Relaxed structures: I4/mmm Pt2Si(101) on P21/c La2Si2O7(001)

7 cells of Pt2Si(101) on 2 of La2Si2O7(001), with [1-5-1] along [110]; the film is strained by −0.1% and −3.5% in the plane and +2.5% along its normal. The learned potential PET-MAD placed the film on the substrate, for up to three pairs of terminations. DFT then relaxed up to 6 Å on each side of the interface, with the rest of the substrate held and the rest of the film rigid, and the same atoms of each slab alone.

The interface (24 La, 84 O, 56 Pt and 52 Si atoms), relaxed in r2SCAN+rVV10:
216
Lattice="5.4243 8.7458 0 -5.4243 8.7458 0 0 0 46.08" pbc="T T F"
O -1.926 3.251 6.586
O -1.926 11.997 6.586
La -3.741 10.898 7.124
La 1.684 10.898 7.124
O 0.544 3.92 7.21
O 0.544 12.666 7.21
Si -1.016 4.219 7.529
Si -1.016 12.964 7.529
O -1.374 5.777 7.564
O -1.374 14.523 7.564
O -4.178 6.981 8.734
O 1.246 6.981 8.734
O 0.098 1.232 8.798
La -1.108 7.543 8.821
La 4.316 7.543 8.821
O 0.098 9.978 8.798
O -2.484 9.982 9.031
O 2.94 9.982 9.031
O -1.272 3.617 9.073
O -1.272 12.363 9.073
Si -1.139 2.062 9.498
Si -1.139 10.808 9.498
Si -3.954 6.635 10.277
Si 1.471 6.635 10.277
O 1.414 5.079 10.748
O 1.414 13.825 10.748
O -2.571 7.35 10.781
O 2.853 7.35 10.781
O 0.222 7.448 11.003
La -3.961 9.674 11.046
La 1.464 9.674 11.046
O 0.222 16.194 11.003
O -0.895 1.913 11.084
O -0.895 10.659 11.084
Si 1.575 4.435 12.239
O -3.46 11.619 12.175
O 1.965 11.619 12.175
Si 1.575 13.18 12.239
La -1.223 7.076 12.926
La 4.201 7.076 12.926
O 0.219 4.668 13.119
O -2.616 5.109 13.053
O 2.808 5.109 13.053
O 0.219 13.414 13.119
O -2.697 9.041 13.216
O 2.728 9.041 13.216
O 0.138 0.736 13.282
O 0.138 9.482 13.282
La -1.255 2.703 13.41
La -1.255 11.449 13.41
Si -4.053 8.808 14.097
Si 1.371 8.808 14.097
O -4.443 7.246 14.16
O 0.981 7.246 14.16
O -1.645 6.428 15.225
O 3.78 6.428 15.225
La 1.495 5.317 15.281
La 1.495 14.063 15.281
O -2.654 11.843 15.416
O 2.77 11.843 15.416
O -3.883 9.431 15.59
O 1.542 9.431 15.59
O 0.181 3.019 15.672
O 0.181 11.764 15.672
Si -3.879 10.971 16.096
Si 1.545 10.971 16.096
Si -1.358 6.52 16.808
Si -1.358 15.266 16.808
O 0.006 5.727 17.232
O 0.006 14.473 17.232
O -1.354 8.061 17.314
O 4.07 8.061 17.314
O -2.583 5.648 17.488
O 2.841 5.648 17.488
La -1.307 3.428 17.624
La -1.307 12.174 17.624
O -3.592 11.064 17.679
O 1.832 11.064 17.679
O -0.794 1.5 18.744
O -0.794 10.246 18.744
Si -1.184 8.684 18.807
Si 4.24 8.684 18.807
La 1.442 6.043 19.494
La 1.442 14.788 19.494
O 0.049 8.01 19.622
O 0.049 16.756 19.622
O -2.54 8.451 19.688
O 2.884 8.451 19.688
O -0.031 4.078 19.785
O -0.031 12.824 19.785
O -2.621 12.383 19.851
O 2.803 12.383 19.851
La -4.014 10.415 19.978
La 1.41 10.415 19.978
Si -1.385 4.289 20.684
Si -1.385 13.03 20.69
O -1.762 5.855 20.775
O -1.763 14.594 20.772
O 1.104 6.786 21.764
La -1.247 7.825 21.825
La 4.144 7.829 21.816
O 1 15.496 21.795
O -0.018 1.289 21.936
O -0.026 10.024 21.937
O -1.232 3.652 22.182
O -2.666 10.12 22.221
O 2.77 10.121 22.194
O -1.229 12.384 22.185
Si -1.263 2.099 22.666
Si -1.264 10.833 22.683
Si 1.361 6.61 23.34
Si 1.268 15.401 23.375
O 1.441 5.03 23.753
O -2.78 7.445 23.779
O 2.702 7.426 23.823
O 1.179 13.858 23.866
O 0.142 7.492 24.02
O 0.097 16.324 24.088
O -0.994 1.78 24.213
La -4.154 9.903 24.197
La 1.326 9.862 24.179
O -1.004 10.512 24.234
Si 1.04 4.55 25.295
O 1.673 11.692 25.356
Si 1.191 13.209 25.391
O -0.492 4.91 25.528
O 1.406 3 25.581
La -1.437 6.862 25.711
La 4.007 6.644 25.763
O -0.341 13.379 25.961
O -3.276 5.527 26.182
O 2.005 5.58 26.154
Pt 0.657 2.637 27.904
Pt 1.368 6.477 28.024
Pt -0.957 12.629 27.991
Pt 2.19 10.115 28.084
Pt -2.454 5.114 28.178
Pt -1.644 8.883 28.225
Pt -0.1 16.38 28.305
Si -1.624 3.035 28.696
Si 2.162 4.315 28.823
Si 3.004 8.059 28.797
Si -3.928 9.363 28.76
Si -0.085 10.591 28.768
Si -0.878 6.776 28.89
Si 0.627 14.229 28.91
Pt -0.108 4.682 29.69
Pt 0.694 8.462 29.727
Pt 4.576 9.795 29.686
Pt -2.4 11.034 29.702
Pt 1.463 12.179 29.742
Pt -1.7 14.684 29.718
Pt -3.198 7.225 29.76
Pt -1.644 3.087 31.347
Pt 3.02 8.103 31.313
Pt -3.969 9.366 31.305
Pt -0.099 10.566 31.333
Pt 2.196 4.341 31.35
Pt -0.862 6.826 31.36
Pt 0.674 14.326 31.364
Si -0.063 4.738 32.205
Si -3.159 7.264 32.206
Si 0.73 8.5 32.203
Si 4.603 9.747 32.187
Si -2.376 10.995 32.19
Si 1.49 12.234 32.209
Si -1.612 14.744 32.199
Pt 0.764 2.657 33.048
Pt -2.336 5.156 33.048
Pt 1.539 6.405 33.048
Pt -1.561 8.904 33.048
Pt 2.313 10.154 33.048
Pt -0.786 12.652 33.048
Pt -0.011 16.401 33.048
Pt 0.065 4.738 34.698
Pt -3.034 7.237 34.698
Pt 0.84 8.486 34.698
Pt 4.715 9.735 34.698
Pt -2.259 10.985 34.698
Pt 1.615 12.234 34.698
Pt -1.484 14.733 34.698
Si 0.882 2.646 35.539
Si -2.218 5.144 35.539
Si 1.657 6.394 35.539
Si -1.443 8.893 35.539
Si 2.431 10.142 35.539
Si -0.668 12.641 35.539
Si 0.107 16.389 35.539
Pt -1.397 3.05 36.397
Pt 2.478 4.299 36.397
Pt -0.622 6.798 36.397
Pt 3.253 8.047 36.397
Pt -3.721 9.296 36.397
Pt 0.153 10.546 36.397
Pt 0.928 14.294 36.397
Pt 0.917 2.662 37.99
Pt -2.183 5.161 37.99
Pt 1.692 6.411 37.99
Pt -1.408 8.909 37.99
Pt 2.466 10.159 37.99
Pt -0.633 12.658 37.99
Pt 0.142 16.406 37.99
Si -1.433 3.092 38.96
Si 2.441 4.341 38.96
Si -0.658 6.84 38.96
Si 3.216 8.089 38.96
Si -3.758 9.339 38.96
Si 0.116 10.588 38.96
Si 0.891 14.336 38.96
Pt 0.145 4.744 39.535
Pt -2.955 7.242 39.535
Pt 0.92 8.492 39.535
Pt 4.794 9.741 39.535
Pt -2.18 10.991 39.535
Pt 1.695 12.24 39.535
Pt -1.405 14.739 39.535

The strained slab of I4/mmm Pt2Si(101) alone (56 Pt and 28 Si atoms), relaxed in r2SCAN+rVV10:
84
Lattice="5.4243 8.7458 0 -5.4243 8.7458 0 0 0 25.6" pbc="T T F"
Pt 0.651 2.602 7.12
Pt -2.449 5.101 7.12
Pt 1.426 6.35 7.12
Pt -1.674 8.848 7.12
Pt 2.201 10.098 7.12
Pt -0.899 12.597 7.12
Pt -0.124 16.345 7.12
Si -1.646 3.006 7.724
Si 2.229 4.256 7.724
Si -0.871 6.754 7.723
Si 3.004 8.004 7.724
Si -3.97 9.254 7.724
Si -0.096 10.503 7.724
Si 0.679 14.251 7.724
Pt -0.115 4.684 8.659
Pt -3.215 7.183 8.659
Pt 0.66 8.432 8.659
Pt 4.534 9.682 8.659
Pt -2.44 10.931 8.659
Pt 1.435 12.18 8.659
Pt -1.665 14.679 8.659
Pt -1.679 3.05 10.264
Pt 2.195 4.299 10.264
Pt -0.904 6.798 10.264
Pt 2.97 8.047 10.264
Pt -4.004 9.297 10.264
Pt -0.129 10.546 10.264
Pt 0.646 14.294 10.264
Si -0.086 4.708 11.133
Si -3.185 7.207 11.133
Si 0.689 8.456 11.133
Si 4.564 9.706 11.133
Si -2.41 10.955 11.133
Si 1.464 12.204 11.133
Si -1.636 14.703 11.133
Pt 0.735 2.616 11.978
Pt -2.365 5.114 11.978
Pt 1.51 6.364 11.978
Pt -1.59 8.863 11.978
Pt 2.284 10.112 11.978
Pt -0.815 12.611 11.978
Pt -0.04 16.359 11.978
Pt 0.036 4.696 13.628
Pt -3.063 7.195 13.628
Pt 0.811 8.444 13.628
Pt 4.686 9.694 13.628
Pt -2.288 10.943 13.628
Pt 1.586 12.193 13.628
Pt -1.514 14.691 13.628
Si 0.853 2.604 14.469
Si -2.247 5.103 14.469
Si 1.627 6.352 14.469
Si -1.472 8.851 14.469
Si 2.402 10.1 14.469
Si -0.697 12.599 14.469
Si 0.078 16.347 14.469
Pt -1.426 3.008 15.326
Pt 2.449 4.257 15.326
Pt -0.651 6.756 15.326
Pt 3.224 8.005 15.326
Pt -3.751 9.255 15.326
Pt 0.124 10.504 15.326
Pt 0.899 14.252 15.326
Pt 0.888 2.621 16.92
Pt -2.212 5.12 16.92
Pt 1.662 6.369 16.92
Pt -1.437 8.868 16.92
Pt 2.437 10.117 16.92
Pt -0.662 12.616 16.92
Pt 0.113 16.364 16.92
Si -1.462 3.05 17.89
Si 2.412 4.299 17.89
Si -0.687 6.798 17.89
Si 3.187 8.048 17.89
Si -3.787 9.297 17.89
Si 0.087 10.546 17.89
Si 0.862 14.295 17.89
Pt 0.116 4.702 18.465
Pt -2.984 7.201 18.465
Pt 0.891 8.45 18.465
Pt 4.765 9.7 18.465
Pt -2.209 10.949 18.465
Pt 1.666 12.198 18.465
Pt -1.434 14.697 18.465

The interface (24 La, 84 O, 56 Pt and 52 Si atoms), relaxed in r2SCAN+rVV10:
216
Lattice="5.4243 8.7458 0 -5.4243 8.7458 0 0 0 48" pbc="T T F"
O -0.005 4.089 7.199
O -0.005 12.835 7.199
La 1.495 5.597 7.449
O -2.684 12.591 7.368
O 2.74 12.591 7.368
La 1.495 14.343 7.449
Si -1.318 4.247 8.097
Si -1.318 12.992 8.097
O -1.51 5.895 8.334
O -1.51 14.64 8.334
O -1.134 3.49 9.531
O 1.218 6.728 9.496
O -1.134 12.236 9.531
O 1.218 15.474 9.496
La -1.241 7.782 9.732
La 4.183 7.782 9.732
O 0.071 1.001 9.785
O 0.071 9.747 9.785
O -2.416 9.898 10.119
O 3.008 9.898 10.119
Si -1.078 2.062 10.303
Si -1.078 10.808 10.303
Si -4.023 6.577 11.102
Si 1.401 6.577 11.102
O 1.389 5.036 11.575
O -2.671 7.328 11.593
O 2.753 7.328 11.593
O 1.389 13.782 11.575
O 0.139 7.409 11.738
O 0.139 16.154 11.738
La -4.012 9.739 11.846
La 1.412 9.739 11.846
O -0.738 2.287 11.879
O -0.738 11.032 11.879
O -3.46 11.619 13.017
O 1.965 11.619 13.017
Si 1.575 4.435 13.08
Si 1.575 13.18 13.08
La -1.223 7.076 13.767
La 4.201 7.076 13.767
O -2.616 5.109 13.895
O 2.808 5.109 13.895
O 0.219 4.668 13.96
O 0.219 13.414 13.96
O 0.138 0.736 14.123
O -2.697 9.041 14.057
O 2.728 9.041 14.057
O 0.138 9.482 14.123
La -1.255 2.703 14.251
La -1.255 11.449 14.251
Si -4.053 8.808 14.938
Si 1.371 8.808 14.938
O -4.443 7.246 15.002
O 0.981 7.246 15.002
La 1.495 5.317 16.122
O -1.645 6.428 16.066
O 3.78 6.428 16.066
La 1.495 14.063 16.122
O -2.654 11.843 16.257
O 2.77 11.843 16.257
O -3.883 9.431 16.431
O 1.542 9.431 16.431
O 0.181 3.019 16.513
O 0.181 11.764 16.513
Si -3.879 10.971 16.938
Si 1.545 10.971 16.938
Si -1.358 6.52 17.649
Si -1.358 15.266 17.649
O 0.006 5.727 18.073
O 0.006 14.473 18.073
O -1.354 8.061 18.155
O 4.07 8.061 18.155
O -2.583 5.648 18.329
O 2.841 5.648 18.329
La -1.307 3.428 18.465
O -3.592 11.064 18.52
O 1.832 11.064 18.52
La -1.307 12.174 18.465
O -0.794 1.5 19.585
Si -1.184 8.684 19.649
Si 4.24 8.684 19.649
O -0.794 10.246 19.585
La 1.442 6.043 20.336
La 1.442 14.788 20.336
O 0.049 8.01 20.463
O -2.54 8.451 20.529
O 2.884 8.451 20.529
O 0.049 16.756 20.463
O -0.031 4.078 20.626
O -0.031 12.824 20.626
O -2.621 12.383 20.692
O 2.803 12.383 20.692
La -4.014 10.415 20.819
La 1.41 10.415 20.819
Si -1.389 4.321 21.504
O 3.619 5.876 21.529
Si -1.388 13.072 21.498
O -1.799 5.872 21.566
O 0.931 6.555 22.665
La -1.231 7.806 22.69
La 4.162 7.75 22.725
O 0.875 15.167 22.687
O 0.06 10.118 22.845
O 0.041 1.318 22.857
O -1.209 3.7 23.017
O -2.568 10.173 23.023
O 2.84 10.15 23.007
O -1.221 12.484 23.022
Si -1.222 2.153 23.482
Si -1.205 10.934 23.482
Si 1.212 6.757 24.247
Si 1.251 15.427 24.24
O -2.841 7.6 24.409
O 2.577 7.598 24.505
O 0.088 7.832 24.764
O 0.099 16.463 24.778
La -4.015 9.669 24.874
La 1.451 9.746 24.908
O 1.082 5.309 24.979
O -1.066 1.967 25.094
O -0.985 10.761 25.087
O 1.363 14.034 25.065
O 1.639 2.948 26.139
Si 1.56 4.593 26.346
O 1.848 11.757 26.302
Si 1.611 13.378 26.527
O 3.009 5.053 26.82
La -1.196 3.178 27.094
La -1.339 11.906 27.069
O -2.456 5.163 27.249
O 0.262 13.554 27.398
O 0.416 4.788 27.495
Pt -2.017 6.346 29.189
Pt 1.123 3.869 29.419
Pt -0.383 13.933 29.4
Pt 1.927 7.646 29.516
Pt -5.027 8.912 29.53
Pt -1.128 10.14 29.623
Pt 2.734 11.385 29.729
Si -0.418 7.923 30.014
Si 2.728 5.552 30.084
Si 3.547 9.251 30.14
Si -3.438 10.554 30.096
Si 1.204 15.547 30.099
Si 0.406 11.853 30.227
Si -1.188 4.389 30.289
Pt -2.667 8.388 31.01
Pt -1.947 12.279 31.048
Pt -0.323 2.25 31.107
Pt 0.406 5.966 31.073
Pt 4.288 7.173 31.069
Pt 1.145 9.675 31.094
Pt 1.945 13.531 31.121
Pt -1.131 4.335 32.74
Pt 2.721 5.585 32.7
Pt -0.4 8.068 32.674
Pt 3.501 9.324 32.659
Pt -3.444 10.555 32.65
Pt 0.38 11.824 32.694
Pt 1.168 15.597 32.698
Si 4.311 7.244 33.545
Si -2.655 8.48 33.533
Si 1.214 9.726 33.539
Si -1.891 12.237 33.544
Si -0.323 2.223 33.556
Si 0.449 6.006 33.556
Si 1.981 13.492 33.571
Pt 1.259 3.896 34.397
Pt -1.841 6.395 34.397
Pt 2.034 7.645 34.397
Pt -4.94 8.894 34.397
Pt -1.066 10.143 34.397
Pt 2.809 11.393 34.397
Pt -0.291 13.892 34.397
Pt -0.215 2.229 36.048
Pt 0.56 5.977 36.048
Pt 4.435 7.226 36.048
Pt -2.539 8.476 36.048
Pt 1.335 9.725 36.048
Pt -1.764 12.224 36.048
Pt 2.11 13.473 36.048
Si 1.377 3.885 36.889
Si -1.723 6.383 36.889
Si 2.152 7.633 36.889
Si -4.822 8.882 36.889
Si -0.948 10.132 36.889
Si 2.927 11.381 36.889
Si -0.173 13.88 36.889
Pt -0.902 4.289 37.746
Pt 2.973 5.538 37.746
Pt -4.001 6.787 37.746
Pt -0.127 8.037 37.746
Pt 3.748 9.286 37.746
Pt -3.226 10.536 37.746
Pt 0.648 11.785 37.746
Pt 1.412 3.901 39.339
Pt -1.688 6.4 39.339
Pt 2.187 7.65 39.339
Pt -4.787 8.899 39.339
Pt -0.913 10.149 39.339
Pt 2.961 11.398 39.339
Pt -0.138 13.897 39.339
Si -0.938 4.331 40.31
Si 2.936 5.58 40.31
Si -4.038 6.83 40.31
Si -0.163 8.079 40.31
Si 3.711 9.328 40.31
Si -3.263 10.578 40.31
Si 0.612 11.827 40.31
Pt -0.135 2.235 40.885
Pt 0.64 5.983 40.885
Pt -2.46 8.482 40.885
Pt 1.415 9.731 40.885
Pt -1.685 12.23 40.885
Pt 2.19 13.479 40.885
Pt -0.91 15.978 40.885
